Relaxed structures from a DFT study of Cu on Ta's site at the 1/2⟨111⟩ edge dislocation in Ta (Im-3m)

They can include metastable forms and reference structures, such as a clean host or a free molecule. Learned potentials proposed many of the starting structures, and made any amorphous part.

The defect in the dipole's cell (CuTa413), relaxed in PBEsol with the first 232 atoms held:
414
Lattice="32.7401 0 0 0.522 27.8847 -2.6796 0 0 8.0389" pbc="T T T"
Ta 11.855 17.828 -1.352
Ta 14.636 17.769 -1.359
Ta 6.124 22.392 -1.351
Ta 14.77 22.425 -1.352
Ta 9.01 22.459 -1.354
Ta 11.891 22.471 -1.352
Ta 20.839 26.683 -1.354
Ta 3.021 26.77 -1.357
Ta 6.016 26.922 -1.368
Ta 8.977 27.024 -1.365
Ta 6.289 17.736 -1.341
Ta 9.064 17.816 -1.35
Ta 17.841 26.846 -1.341
Ta 11.919 27.045 -1.347
Ta 14.866 26.98 -1.337
Ta 6.184 5.792 -0.051
Ta 9.29 5.956 -0.074
Ta 5.526 10.532 -0.064
Ta 8.22 10.731 -0.057
Ta 27.271 0.84 -0.009
Ta 24.329 0.877 -0.025
Ta 30.217 0.892 0.003
Ta 0.45 1.016 0.001
Ta 21.366 0.99 -0.026
Ta 18.372 1.148 -0.014
Ta 3.452 1.175 -0.011
Ta 6.456 1.334 -0.024
Ta 15.372 1.312 -0.002
Ta 9.433 1.44 -0.022
Ta 12.394 1.43 0
Ta 24.4 5.441 -0.013
Ta 27.278 5.415 -0.011
Ta 30.16 5.448 -0.01
Ta 0.31 5.53 -0.017
Ta 21.514 5.519 -0.007
Ta 3.221 5.647 -0.031
Ta 18.609 5.633 0.006
Ta 15.654 5.775 0.022
Ta 16.301 10.52 0.037
Ta 13.612 10.721 0.035
Ta 10.917 10.816 -0.008
Ta 8.166 15.443 -0.017
Ta 13.68 15.44 -0.005
Ta 10.923 15.487 -0.01
Ta 8.097 20.133 -0.005
Ta 13.757 20.134 -0.019
Ta 10.927 20.164 -0.012
Ta 5.075 24.625 -0.025
Ta 16.786 24.638 0.001
Ta 8.014 24.724 -0.022
Ta 13.852 24.733 -0.004
Ta 10.933 24.766 -0.014
Ta 12.561 5.95 0.053
Ta 7.46 8.271 1.176
Ta 10.058 8.4 1.231
Ta 26.304 3.124 1.326
Ta 29.222 3.143 1.336
Ta 23.382 3.18 1.318
Ta 32.152 3.226 1.341
Ta 20.44 3.291 1.316
Ta 2.375 3.358 1.334
Ta 17.459 3.445 1.331
Ta 5.379 3.523 1.317
Ta 14.437 3.62 1.349
Ta 8.407 3.675 1.308
Ta 11.422 3.705 1.332
Ta 2.052 7.918 1.29
Ta 4.8 8.064 1.252
Ta 7.261 13.045 1.297
Ta 10 13.134 1.318
Ta 15.557 17.735 1.316
Ta 7.211 17.77 1.335
Ta 9.994 17.827 1.328
Ta 12.784 17.816 1.326
Ta 7.087 22.419 1.327
Ta 15.732 22.398 1.326
Ta 9.971 22.469 1.326
Ta 12.85 22.462 1.329
Ta 1.018 26.662 1.331
Ta 4.022 26.824 1.318
Ta 18.84 26.792 1.334
Ta 15.854 26.941 1.343
Ta 7.006 26.964 1.311
Ta 9.959 27.041 1.319
Ta 12.899 27.032 1.338
Ta 17.931 8 1.388
Ta 15.235 8.176 1.435
Ta 15.479 12.982 1.357
Ta 12.756 13.113 1.352
Ta 12.629 8.385 1.503
Ta 4.202 5.692 2.644
Ta 7.202 5.856 2.614
Ta 10.363 5.958 2.646
Ta 6.424 10.602 2.617
Ta 9.121 10.777 2.63
Ta 28.251 0.848 2.677
Ta 22.357 0.944 2.652
Ta 25.311 0.855 2.658
Ta 31.204 0.927 2.684
Ta 1.449 1.067 2.677
Ta 19.371 1.094 2.661
Ta 4.454 1.229 2.664
Ta 16.371 1.258 2.674
Ta 7.45 1.376 2.654
Ta 13.385 1.398 2.68
Ta 10.42 1.453 2.664
Ta 25.359 5.426 2.667
Ta 28.238 5.42 2.67
Ta 22.477 5.488 2.669
Ta 31.122 5.47 2.668
Ta 1.277 5.566 2.659
Ta 19.581 5.592 2.681
Ta 16.645 5.724 2.694
Ta 13.601 5.907 2.734
Ta 17.199 10.456 2.713
Ta 14.51 10.66 2.716
Ta 11.815 10.803 2.696
Ta 6.336 15.366 2.664
Ta 14.595 15.405 2.675
Ta 9.084 15.467 2.664
Ta 11.843 15.481 2.672
Ta 6.216 20.083 2.682
Ta 9.04 20.15 2.671
Ta 14.699 20.112 2.657
Ta 11.871 20.161 2.666
Ta 3.096 24.533 2.661
Ta 17.771 24.595 2.679
Ta 6.058 24.664 2.655
Ta 8.988 24.746 2.66
Ta 14.828 24.707 2.678
Ta 11.906 24.763 2.67
Ta 8.321 8.349 3.827
Ta 5.696 8.124 3.917
Ta 27.276 3.122 4.009
Ta 21.424 3.248 3.995
Ta 24.357 3.154 4
Ta 30.196 3.165 4.017
Ta 0.395 3.265 4.02
Ta 3.371 3.411 4.008
Ta 18.457 3.39 4.005
Ta 6.389 3.582 3.99
Ta 15.448 3.561 4.022
Ta 9.412 3.696 3.997
Ta 12.428 3.689 4.02
Ta 2.975 7.963 3.957
Ta 10.906 8.393 4.021
Ta 5.456 12.93 3.983
Ta 16.379 12.921 4.033
Ta 8.17 13.087 3.979
Ta 10.92 13.139 4.009
Ta 13.668 13.081 4.038
Ta 8.136 17.797 4.011
Ta 10.925 17.831 4.008
Ta 13.711 17.797 4.004
Ta 5.159 22.36 4.012
Ta 8.049 22.442 4.005
Ta 13.809 22.446 4.009
Ta 16.695 22.367 4.003
Ta 10.931 22.473 4.006
Ta 2.019 26.716 4.007
Ta 19.839 26.737 4.01
Ta 5.021 26.875 3.994
Ta 16.845 26.896 4.022
Ta 7.993 26.998 3.992
Ta 10.939 27.048 4.005
Ta 13.882 27.01 4.021
Ta 18.849 7.953 4.055
Ta 16.126 8.109 4.093
Ta 13.497 8.335 4.184
Ta 26.291 0.843 5.343
Ta 23.344 0.906 5.332
Ta 20.37 1.039 5.337
Ta 17.372 1.202 5.349
Ta 5.456 1.284 5.339
Ta 8.444 1.413 5.335
Ta 26.318 5.417 5.347
Ta 29.198 5.43 5.35
Ta 23.439 5.462 5.347
Ta 32.085 5.498 5.346
Ta 2.246 5.605 5.333
Ta 5.189 5.74 5.317
Ta 8.249 5.922 5.276
Ta 4.627 10.466 5.299
Ta 7.32 10.672 5.3
Ta 10.018 10.806 5.327
Ta 7.25 15.409 5.342
Ta 10.004 15.482 5.346
Ta 12.814 20.15 5.343
Ta 15.638 20.085 5.333
Ta 9.983 20.16 5.349
Ta 4.088 24.581 5.337
Ta 7.038 24.697 5.336
Ta 9.961 24.76 5.342
Ta 29.233 0.866 5.36
Ta 32.195 0.968 5.363
Ta 2.45 1.121 5.352
Ta 11.407 1.449 5.353
Ta 14.378 1.357 5.36
Ta 20.549 5.554 5.356
Ta 17.63 5.677 5.368
Ta 14.644 5.837 5.394
Ta 11.507 5.959 5.377
Ta 15.404 10.589 5.397
Ta 12.712 10.77 5.39
Ta 15.508 15.362 5.352
Ta 12.762 15.465 5.354
Ta 7.156 20.11 5.358
Ta 18.76 24.547 5.355
Ta 15.805 24.675 5.359
Ta 12.879 24.753 5.352
Ta 9.189 8.391 6.52
Ta 3.892 8.011 6.624
Ta 6.586 8.191 6.572
Ta 25.331 3.135 6.682
Ta 28.249 3.129 6.692
Ta 22.405 3.211 6.675
Ta 31.172 3.193 6.699
Ta 1.382 3.31 6.697
Ta 19.451 3.338 6.679
Ta 4.373 3.466 6.682
Ta 16.456 3.501 6.696
Ta 7.401 3.637 6.664
Ta 10.419 3.708 6.684
Ta 13.432 3.663 6.708
Ta 19.771 7.909 6.722
Ta 6.357 12.991 6.659
Ta 14.575 13.037 6.719
Ta 9.083 13.117 6.666
Ta 11.839 13.132 6.7
Ta 17.023 8.051 6.76
Ta 14.357 8.252 6.83
Ta 11.758 8.401 6.805
Ta 25.5 17.107 -1.406
Ta 28.173 17.081 -1.356
Ta 22.825 17.299 -1.415
Ta 20.119 17.49 -1.391
Ta 17.394 17.65 -1.374
Ta 26.713 21.893 -1.384
Ta 23.565 22.048 -1.397
Ta 20.58 22.205 -1.375
Ta 17.661 22.331 -1.36
Ta 26.804 26.431 -1.358
Ta 23.838 26.525 -1.364
Ta 30.866 17.233 -1.317
Ta 0.825 17.427 -1.3
Ta 3.538 17.598 -1.323
Ta 29.98 21.98 -1.28
Ta 33.02 22.15 -1.321
Ta 3.221 22.284 -1.338
Ta 29.763 26.475 -1.338
Ta 32.754 26.608 -1.343
Ta 24.727 19.544 -0.2
Ta 22.092 19.775 -0.097
Ta 19.365 19.929 -0.061
Ta 24.495 10.093 -0.011
Ta 27.282 10.06 -0.012
Ta 30.07 10.096 -0.013
Ta 21.733 10.198 0.003
Ta 32.833 10.203 -0.029
Ta 2.825 10.348 -0.047
Ta 19 10.339 0.02
Ta 24.56 14.819 -0.04
Ta 27.286 14.75 -0.013
Ta 30.014 14.818 0.016
Ta 21.84 14.971 -0.038
Ta 32.734 14.97 0.013
Ta 2.702 15.149 0.002
Ta 19.135 15.147 -0.026
Ta 5.423 15.317 -0.012
Ta 16.419 15.313 -0.011
Ta 27.295 19.464 -0.016
Ta 2.484 19.924 0.039
Ta 5.275 20.049 0.007
Ta 16.577 20.052 -0.03
Ta 25.787 24.188 -0.026
Ta 28.797 24.183 0.002
Ta 22.766 24.322 -0.027
Ta 31.821 24.309 0.005
Ta 2.1 24.48 -0.012
Ta 19.755 24.495 -0.01
Ta 32.495 19.769 0.076
Ta 29.861 19.538 0.179
Ta 26.337 7.727 1.33
Ta 29.169 7.741 1.323
Ta 23.509 7.777 1.338
Ta 31.994 7.808 1.314
Ta 26.371 12.414 1.328
Ta 29.124 12.42 1.327
Ta 23.611 12.483 1.314
Ta 31.869 12.531 1.334
Ta 20.889 12.634 1.33
Ta 1.848 12.692 1.32
Ta 18.182 12.8 1.345
Ta 4.554 12.868 1.308
Ta 26.403 17.081 1.327
Ta 23.714 17.236 1.293
Ta 21.018 17.429 1.279
Ta 18.307 17.6 1.301
Ta 24.599 21.987 1.261
Ta 21.567 22.16 1.301
Ta 4.191 22.322 1.337
Ta 18.631 22.292 1.315
Ta 27.789 26.428 1.333
Ta 24.83 26.485 1.315
Ta 30.757 26.512 1.342
Ta 21.841 26.627 1.321
Ta 20.7 7.871 1.352
Ta 29.077 17.104 1.379
Ta 31.756 17.295 1.393
Ta 1.725 17.488 1.37
Ta 4.451 17.649 1.351
Ta 27.86 21.892 1.359
Ta 31.018 22.039 1.378
Ta 1.269 22.195 1.353
Ta 25.575 19.53 2.465
Ta 1.009 10.246 2.647
Ta 3.727 10.406 2.625
Ta 25.455 14.774 2.65
Ta 22.75 14.92 2.644
Ta 20.034 15.087 2.647
Ta 22.98 19.701 2.568
Ta 20.283 19.885 2.606
Ta 17.51 20.015 2.644
Ta 23.777 24.265 2.649
Ta 25.421 10.074 2.668
Ta 28.211 10.063 2.669
Ta 30.994 10.126 2.663
Ta 22.649 10.155 2.679
Ta 19.906 10.288 2.693
Ta 28.198 14.75 2.679
Ta 30.921 14.86 2.7
Ta 0.9 15.03 2.688
Ta 3.607 15.208 2.678
Ta 17.324 15.26 2.664
Ta 0.65 19.827 2.742
Ta 3.408 19.969 2.705
Ta 26.792 24.164 2.661
Ta 29.8 24.206 2.689
Ta 20.754 24.44 2.665
Ta 32.833 24.369 2.679
Ta 28.127 19.402 2.811
Ta 30.708 19.623 2.819
Ta 27.281 7.724 4.007
Ta 0.189 7.843 3.989
Ta 21.633 7.836 4.025
Ta 24.45 7.756 4.014
Ta 30.111 7.759 4.001
Ta 27.283 12.402 4.006
Ta 24.534 12.458 4.001
Ta 30.032 12.459 4.012
Ta 21.796 12.583 4.004
Ta 32.774 12.586 4.009
Ta 2.75 12.749 3.995
Ta 19.083 12.743 4.019
Cu 27.286 16.963 4.004
Ta 24.63 17.171 3.956
Ta 21.922 17.366 3.956
Ta 2.628 17.544 4.043
Ta 19.217 17.546 3.974
Ta 5.365 17.695 4.024
Ta 16.481 17.695 3.991
Ta 25.664 21.916 3.961
Ta 22.558 22.11 3.975
Ta 32.027 22.1 4.044
Ta 2.248 22.241 4.027
Ta 19.602 22.25 3.99
Ta 25.819 26.449 3.995
Ta 28.774 26.442 4.02
Ta 22.843 26.572 3.997
Ta 31.752 26.556 4.021
Ta 29.946 17.169 4.058
Ta 32.659 17.362 4.063
Ta 28.915 21.913 4.054
Ta 26.461 19.402 5.2
Ta 23.88 19.63 5.201
Ta 26.353 10.062 5.346
Ta 29.144 10.076 5.346
Ta 31.918 10.16 5.335
Ta 1.92 10.296 5.319
Ta 26.374 14.75 5.334
Ta 23.653 14.861 5.315
Ta 20.935 15.03 5.326
Ta 18.231 15.205 5.338
Ta 21.197 19.834 5.276
Ta 18.443 19.974 5.312
Ta 24.786 24.214 5.328
Ta 21.757 24.384 5.339
Ta 23.572 10.123 5.352
Ta 20.817 10.239 5.366
Ta 18.099 10.396 5.387
Ta 29.117 14.772 5.363
Ta 31.824 14.919 5.37
Ta 1.801 15.088 5.367
Ta 4.516 15.264 5.352
Ta 1.565 19.88 5.411
Ta 4.342 20.012 5.373
Ta 27.792 24.162 5.355
Ta 30.81 24.255 5.369
Ta 1.098 24.425 5.353
Ta 29.012 19.529 5.549
Ta 31.608 19.695 5.451
Ta 25.393 7.739 6.691
Ta 28.225 7.728 6.685
Ta 22.568 7.803 6.7
Ta 31.052 7.782 6.677
Ta 1.123 7.879 6.661
Ta 25.443 12.419 6.685
Ta 28.196 12.414 6.684
Ta 22.699 12.529 6.679
Ta 30.957 12.485 6.7
Ta 0.942 12.638 6.683
Ta 19.984 12.687 6.693
Ta 3.652 12.807 6.671
Ta 17.281 12.859 6.707

The defect in the dipole's cell (CuTa413), relaxed in PBEsol with the first 231 atoms held:
414
Lattice="32.7401 0 0 0.522 27.8847 -2.6796 0 0 8.0389" pbc="T T T"
Ta 11.855 17.828 -1.352
Ta 14.636 17.769 -1.359
Ta 14.77 22.425 -1.352
Ta 9.01 22.459 -1.354
Ta 11.891 22.471 -1.352
Ta 6.016 26.922 -1.368
Ta 8.977 27.024 -1.365
Ta 6.289 17.736 -1.341
Ta 9.064 17.816 -1.35
Ta 11.919 27.045 -1.347
Ta 14.866 26.98 -1.337
Ta 6.184 5.792 -0.051
Ta 9.29 5.956 -0.074
Ta 5.526 10.532 -0.064
Ta 8.22 10.731 -0.057
Ta 18.372 1.148 -0.014
Ta 6.456 1.334 -0.024
Ta 15.372 1.312 -0.002
Ta 9.433 1.44 -0.022
Ta 12.394 1.43 0
Ta 24.4 5.441 -0.013
Ta 30.16 5.448 -0.01
Ta 0.31 5.53 -0.017
Ta 21.514 5.519 -0.007
Ta 3.221 5.647 -0.031
Ta 18.609 5.633 0.006
Ta 15.654 5.775 0.022
Ta 24.496 10.09 -0.008
Ta 27.282 10.057 -0.012
Ta 30.071 10.093 -0.016
Ta 21.73 10.191 0.004
Ta 32.836 10.195 -0.029
Ta 2.827 10.346 -0.049
Ta 18.999 10.337 0.022
Ta 16.301 10.52 0.037
Ta 13.612 10.721 0.035
Ta 10.917 10.816 -0.008
Ta 5.425 15.317 -0.012
Ta 16.416 15.313 -0.011
Ta 8.166 15.443 -0.017
Ta 13.68 15.44 -0.005
Ta 10.923 15.487 -0.01
Ta 8.097 20.133 -0.005
Ta 13.757 20.134 -0.019
Ta 16.574 20.053 -0.031
Ta 10.927 20.164 -0.012
Ta 16.786 24.638 0.001
Ta 8.014 24.724 -0.022
Ta 13.852 24.733 -0.004
Ta 10.933 24.766 -0.014
Ta 12.561 5.95 0.053
Ta 7.46 8.271 1.176
Ta 10.058 8.4 1.231
Ta 20.44 3.291 1.316
Ta 2.375 3.358 1.334
Ta 17.459 3.445 1.331
Ta 5.379 3.523 1.317
Ta 14.437 3.62 1.349
Ta 8.407 3.675 1.308
Ta 11.422 3.705 1.332
Ta 26.337 7.727 1.329
Ta 29.168 7.74 1.324
Ta 23.509 7.775 1.338
Ta 31.992 7.807 1.313
Ta 2.052 7.918 1.29
Ta 4.8 8.064 1.252
Ta 20.884 12.626 1.33
Ta 1.853 12.686 1.319
Ta 18.179 12.797 1.345
Ta 4.556 12.866 1.307
Ta 7.261 13.045 1.297
Ta 10 13.134 1.318
Ta 15.557 17.735 1.316
Ta 7.211 17.77 1.335
Ta 9.994 17.827 1.328
Ta 12.784 17.816 1.326
Ta 7.087 22.419 1.327
Ta 15.732 22.398 1.326
Ta 9.971 22.469 1.326
Ta 12.85 22.462 1.329
Ta 15.854 26.941 1.343
Ta 7.006 26.964 1.311
Ta 9.959 27.041 1.319
Ta 12.899 27.032 1.338
Ta 20.7 7.869 1.353
Ta 17.931 8 1.388
Ta 15.235 8.176 1.435
Ta 15.479 12.982 1.357
Ta 12.756 13.113 1.352
Ta 12.629 8.385 1.503
Ta 4.202 5.692 2.644
Ta 7.202 5.856 2.614
Ta 10.363 5.958 2.646
Ta 1.011 10.242 2.645
Ta 3.728 10.404 2.624
Ta 6.424 10.602 2.617
Ta 9.121 10.777 2.63
Ta 4.454 1.229 2.664
Ta 16.371 1.258 2.674
Ta 7.45 1.376 2.654
Ta 13.385 1.398 2.68
Ta 10.42 1.453 2.664
Ta 25.359 5.426 2.667
Ta 22.477 5.488 2.669
Ta 31.122 5.47 2.668
Ta 1.277 5.566 2.659
Ta 19.581 5.592 2.681
Ta 16.645 5.724 2.694
Ta 13.601 5.907 2.734
Ta 25.423 10.071 2.669
Ta 28.213 10.061 2.667
Ta 30.996 10.12 2.661
Ta 22.649 10.151 2.679
Ta 19.905 10.285 2.695
Ta 17.199 10.456 2.713
Ta 14.51 10.66 2.716
Ta 11.815 10.803 2.696
Ta 17.322 15.259 2.665
Ta 6.336 15.366 2.664
Ta 14.595 15.405 2.675
Ta 9.084 15.467 2.664
Ta 11.843 15.481 2.672
Ta 9.04 20.15 2.671
Ta 14.699 20.112 2.657
Ta 11.871 20.161 2.666
Ta 8.988 24.746 2.66
Ta 14.828 24.707 2.678
Ta 11.906 24.763 2.67
Ta 8.321 8.349 3.827
Ta 5.696 8.124 3.917
Ta 3.371 3.411 4.008
Ta 18.457 3.39 4.005
Ta 6.389 3.582 3.99
Ta 15.448 3.561 4.022
Ta 9.412 3.696 3.997
Ta 12.428 3.689 4.02
Ta 27.281 7.724 4.008
Ta 0.189 7.84 3.988
Ta 21.633 7.833 4.026
Ta 24.45 7.754 4.015
Ta 30.111 7.757 4.001
Ta 2.975 7.963 3.957
Ta 10.906 8.393 4.021
Ta 2.755 12.745 3.994
Ta 19.079 12.739 4.021
Ta 5.456 12.93 3.983
Ta 16.379 12.921 4.033
Ta 8.17 13.087 3.979
Ta 10.92 13.139 4.009
Ta 13.668 13.081 4.038
Ta 16.476 17.695 3.991
Ta 8.136 17.797 4.011
Ta 10.925 17.831 4.008
Ta 13.711 17.797 4.004
Ta 8.049 22.442 4.005
Ta 13.809 22.446 4.009
Ta 10.931 22.473 4.006
Ta 16.845 26.896 4.022
Ta 7.993 26.998 3.992
Ta 10.939 27.048 4.005
Ta 13.882 27.01 4.021
Ta 18.849 7.953 4.055
Ta 16.126 8.109 4.093
Ta 13.497 8.335 4.184
Ta 17.372 1.202 5.349
Ta 5.456 1.284 5.339
Ta 8.444 1.413 5.335
Ta 29.198 5.43 5.35
Ta 23.439 5.462 5.347
Ta 32.085 5.498 5.346
Ta 2.246 5.605 5.333
Ta 5.189 5.74 5.317
Ta 8.249 5.922 5.276
Ta 26.352 10.06 5.348
Ta 29.143 10.073 5.346
Ta 31.918 10.155 5.336
Ta 1.921 10.292 5.318
Ta 4.627 10.466 5.299
Ta 7.32 10.672 5.3
Ta 10.018 10.806 5.327
Ta 18.225 15.203 5.339
Ta 7.25 15.409 5.342
Ta 10.004 15.482 5.346
Ta 12.814 20.15 5.343
Ta 15.638 20.085 5.333
Ta 9.983 20.16 5.349
Ta 7.038 24.697 5.336
Ta 9.961 24.76 5.342
Ta 11.407 1.449 5.353
Ta 14.378 1.357 5.36
Ta 20.549 5.554 5.356
Ta 17.63 5.677 5.368
Ta 14.644 5.837 5.394
Ta 11.507 5.959 5.377
Ta 23.571 10.117 5.355
Ta 20.815 10.236 5.369
Ta 18.097 10.394 5.388
Ta 15.404 10.589 5.397
Ta 12.712 10.77 5.39
Ta 4.518 15.263 5.351
Ta 15.508 15.362 5.352
Ta 12.762 15.465 5.354
Ta 7.156 20.11 5.358
Ta 15.805 24.675 5.359
Ta 12.879 24.753 5.352
Ta 9.189 8.391 6.52
Ta 3.892 8.011 6.624
Ta 6.586 8.191 6.572
Ta 1.382 3.31 6.697
Ta 19.451 3.338 6.679
Ta 4.373 3.466 6.682
Ta 16.456 3.501 6.696
Ta 7.401 3.637 6.664
Ta 10.419 3.708 6.684
Ta 13.432 3.663 6.708
Ta 25.393 7.737 6.691
Ta 28.225 7.728 6.686
Ta 22.569 7.802 6.701
Ta 31.052 7.78 6.677
Ta 1.123 7.877 6.66
Ta 19.771 7.909 6.722
Ta 19.98 12.682 6.695
Ta 3.656 12.804 6.67
Ta 17.279 12.858 6.708
Ta 6.357 12.991 6.659
Ta 14.575 13.037 6.719
Ta 9.083 13.117 6.666
Ta 11.839 13.132 6.7
Ta 17.023 8.051 6.76
Ta 14.357 8.252 6.83
Ta 11.758 8.401 6.805
Ta 25.499 17.125 -1.402
Ta 22.807 17.296 -1.406
Ta 20.112 17.489 -1.395
Ta 17.392 17.649 -1.372
Ta 23.56 22.043 -1.398
Ta 26.656 21.971 -1.404
Ta 20.578 22.206 -1.373
Ta 17.659 22.331 -1.36
Ta 6.122 22.392 -1.35
Ta 26.809 26.428 -1.353
Ta 23.827 26.532 -1.367
Ta 20.837 26.684 -1.353
Ta 3.017 26.767 -1.357
Ta 28.187 17.133 -1.329
Ta 30.884 17.216 -1.3
Ta 0.839 17.421 -1.298
Ta 3.546 17.598 -1.32
Ta 29.945 21.965 -1.292
Ta 33.015 22.145 -1.316
Ta 3.221 22.284 -1.337
Ta 29.763 26.469 -1.348
Ta 32.746 26.595 -1.341
Ta 17.842 26.845 -1.34
Ta 24.725 19.539 -0.195
Ta 22.089 19.774 -0.099
Ta 19.363 19.929 -0.058
Ta 27.271 0.836 -0.012
Ta 24.333 0.875 -0.025
Ta 30.213 0.89 0.001
Ta 0.445 1.01 -0.001
Ta 21.369 0.987 -0.025
Ta 3.45 1.174 -0.011
Ta 27.279 5.415 -0.012
Ta 24.546 14.809 -0.044
Ta 27.287 14.772 -0.015
Ta 30.029 14.815 0.017
Ta 21.832 14.964 -0.039
Ta 32.746 14.955 0.016
Ta 2.711 15.145 0.002
Ta 19.128 15.145 -0.026
Ta 27.313 19.601 -0.027
Ta 2.494 19.924 0.04
Ta 5.279 20.05 0.009
Ta 25.767 24.201 -0.026
Ta 28.773 24.181 -0.007
Ta 22.76 24.316 -0.023
Ta 31.798 24.283 0.004
Ta 2.091 24.473 -0.013
Ta 19.755 24.495 -0.009
Ta 5.072 24.624 -0.025
Ta 32.513 19.761 0.091
Ta 29.902 19.53 0.177
Ta 26.304 3.123 1.329
Ta 29.222 3.14 1.333
Ta 23.384 3.177 1.319
Ta 32.153 3.225 1.34
Ta 26.365 12.416 1.323
Ta 29.119 12.431 1.331
Ta 23.614 12.482 1.32
Ta 31.867 12.523 1.332
Ta 26.4 17.123 1.287
Ta 23.704 17.223 1.28
Ta 21.009 17.427 1.278
Ta 18.303 17.598 1.301
Ta 24.591 21.962 1.256
Cu 27.816 22.014 1.317
Ta 21.552 22.154 1.298
Ta 4.192 22.325 1.337
Ta 18.625 22.292 1.316
Ta 27.789 26.405 1.329
Ta 24.836 26.468 1.324
Ta 30.748 26.49 1.329
Ta 21.844 26.622 1.323
Ta 1.008 26.652 1.331
Ta 4.017 26.821 1.317
Ta 18.841 26.791 1.336
Ta 29.083 17.15 1.374
Ta 31.781 17.274 1.377
Ta 1.741 17.481 1.377
Ta 4.456 17.648 1.351
Ta 30.987 22 1.399
Ta 1.268 22.19 1.354
Ta 25.58 19.486 2.494
Ta 25.458 14.787 2.641
Ta 22.734 14.904 2.636
Ta 20.029 15.086 2.649
Ta 22.979 19.711 2.554
Ta 20.278 19.881 2.608
Ta 17.508 20.014 2.642
Ta 23.783 24.252 2.647
Ta 25.313 0.846 2.659
Ta 28.252 0.843 2.671
Ta 22.357 0.942 2.655
Ta 31.202 0.917 2.683
Ta 1.446 1.062 2.677
Ta 19.372 1.093 2.662
Ta 28.238 5.418 2.669
Ta 28.204 14.778 2.676
Ta 30.939 14.845 2.7
Ta 0.907 15.02 2.691
Ta 3.613 15.204 2.677
Ta 28.162 19.614 2.722
Ta 0.672 19.822 2.748
Ta 3.415 19.97 2.708
Ta 6.215 20.084 2.683
Ta 26.805 24.161 2.657
Ta 29.809 24.219 2.681
Ta 20.75 24.437 2.665
Ta 32.82 24.353 2.674
Ta 3.087 24.53 2.661
Ta 17.77 24.594 2.679
Ta 6.056 24.663 2.654
Ta 30.761 19.578 2.848
Ta 25.632 21.938 3.95
Ta 24.36 3.148 4.001
Ta 27.276 3.116 4.008
Ta 21.426 3.245 3.995
Ta 30.194 3.158 4.015
Ta 0.393 3.262 4.019
Ta 24.529 12.45 3.998
Ta 27.283 12.412 4.005
Ta 30.037 12.452 4.014
Ta 21.792 12.574 4.005
Ta 32.778 12.572 4.008
Ta 27.297 17.125 3.992
Ta 24.602 17.17 3.958
Ta 21.909 17.366 3.955
Ta 2.64 17.542 4.049
Ta 19.21 17.546 3.972
Ta 5.37 17.695 4.024
Ta 22.55 22.108 3.967
Ta 32.017 22.083 4.046
Ta 2.242 22.242 4.026
Ta 19.598 22.249 3.99
Ta 5.158 22.361 4.013
Ta 16.695 22.366 4.003
Ta 28.767 26.434 4.008
Ta 25.816 26.454 4.001
Ta 22.842 26.568 3.996
Ta 31.756 26.556 4.021
Ta 2.016 26.714 4.007
Ta 19.839 26.736 4.011
Ta 5.017 26.874 3.994
Ta 29.983 17.16 4.062
Ta 32.678 17.35 4.066
Ta 28.95 21.976 4.06
Ta 26.458 19.514 5.222
Ta 23.852 19.642 5.195
Ta 26.291 0.837 5.345
Ta 23.346 0.899 5.332
Ta 20.372 1.037 5.337
Ta 26.319 5.415 5.347
Ta 26.372 14.775 5.332
Ta 23.637 14.85 5.312
Ta 20.93 15.027 5.324
Ta 21.184 19.831 5.276
Ta 18.437 19.974 5.313
Ta 24.779 24.221 5.327
Ta 27.788 24.167 5.345
Ta 21.754 24.383 5.341
Ta 4.083 24.579 5.338
Ta 29.231 0.855 5.357
Ta 32.193 0.962 5.36
Ta 2.449 1.119 5.352
Ta 29.116 14.793 5.367
Ta 31.845 14.894 5.381
Ta 1.808 15.086 5.365
Ta 1.578 19.877 5.413
Ta 4.345 20.013 5.376
Ta 30.799 24.245 5.364
Ta 1.088 24.42 5.351
Ta 18.759 24.546 5.355
Ta 29.014 19.535 5.502
Ta 31.626 19.698 5.488
Ta 25.331 3.133 6.684
Ta 28.249 3.126 6.688
Ta 22.404 3.211 6.676
Ta 31.172 3.19 6.697
Ta 25.447 12.427 6.679
Ta 28.202 12.418 6.688
Ta 22.701 12.525 6.681
Ta 30.952 12.482 6.693
Ta 0.946 12.628 6.683
